Relaxed point defects in Zn3Te2Se (Cc)

Each is one defect in a periodic cell, named by the atoms that it adds and removes. Nearby atoms may have rearranged, and its site needn't be the most stable one. Unless it was free, the lattice is the bulk crystal's, which may come from another functional.

One interstitial Mg atom (MgSe12Te24Zn36), relaxed in r2SCAN+rVV10 with the lattice free:
73
Lattice="-8.4863 6.3518 -6.8446 -8.493 -6.3643 -6.8475 -4.8839 -12.7155 13.7471" pbc="T T T"
Zn -14.403 1.039 -10.312
Se -12.073 1.016 -9.351
Te -12.053 -3.143 -9.342
Te -15.734 -1.103 -9.323
Zn -15.746 -5.427 -6.859
Zn -11.969 0.954 -6.793
Zn -12.153 -3.06 -6.723
Zn -8.477 3.341 -6.741
Te -13.293 -5.281 -5.902
Te -9.652 -3.218 -5.909
Se -13.33 -1.019 -5.906
Te -9.565 1.075 -5.9
Zn -17.003 -7.302 -3.353
Zn -9.747 -7.318 -3.43
Zn -6.025 -0.934 -3.428
Zn -13.219 -5.301 -3.277
Zn -9.757 -3.317 -3.29
Zn -9.558 1.054 -3.263
Zn -6.042 3.015 -3.29
Zn -13.385 -9.674 -3.229
Te -18.153 -9.509 -2.48
Te -10.874 -9.509 -2.483
Te -14.518 -7.431 -2.466
Se -10.884 -5.347 -2.481
Te -14.513 -3.156 -2.469
Te -7.233 -3.134 -2.485
Te -10.88 -1.077 -2.483
Te -3.563 -1.078 -2.507
Se -7.222 1.007 -2.485
Mg -6.075 -5.267 -0.722
Zn -14.597 -11.774 0.038
Zn -10.976 -5.407 -0.01
Zn -18.206 -9.389 0.145
Zn -11.009 -9.42 0.139
Zn -10.828 -1.056 0.146
Zn -3.482 -1.01 0.106
Zn -7.264 -7.628 0.23
Zn -14.435 -7.415 0.162
Zn -7.375 -2.9 0.227
Te -19.376 -11.652 0.883
Se -1.163 -1.011 0.937
Te -12.132 -11.65 0.968
Te -8.531 -9.698 0.989
Te -15.726 -9.573 0.951
Se -12.098 -7.376 0.964
Te -8.458 -5.303 0.952
Te -12.091 -3.224 0.956
Te -4.783 -3.171 0.97
Se -8.506 -0.939 0.994
Zn -15.777 -13.683 3.442
Zn -12.153 -7.312 3.456
Zn -4.88 -7.326 3.454
Zn -12.005 -11.661 3.599
Zn -15.785 -9.669 3.566
Zn -8.529 -9.692 3.625
Zn -8.337 -5.299 3.629
Zn -12.161 -3.32 3.583
Te -13.31 -13.803 4.391
Se -9.69 -11.703 4.431
Te -13.301 -9.5 4.39
Te -9.668 -7.438 4.364
Se -13.313 -5.343 4.397
Se -6.017 -5.348 4.395
Zn -13.404 -18.117 6.875
Zn -9.733 -11.764 6.915
Zn -13.201 -13.815 7.013
Zn -6.107 -9.415 6.998
Zn -9.559 -7.452 6.993
Se -10.886 -13.749 7.837
Te -7.251 -11.639 7.816
Te -10.882 -9.565 7.835
Se -7.245 -7.387 7.809
Zn -7.152 -11.646 10.435
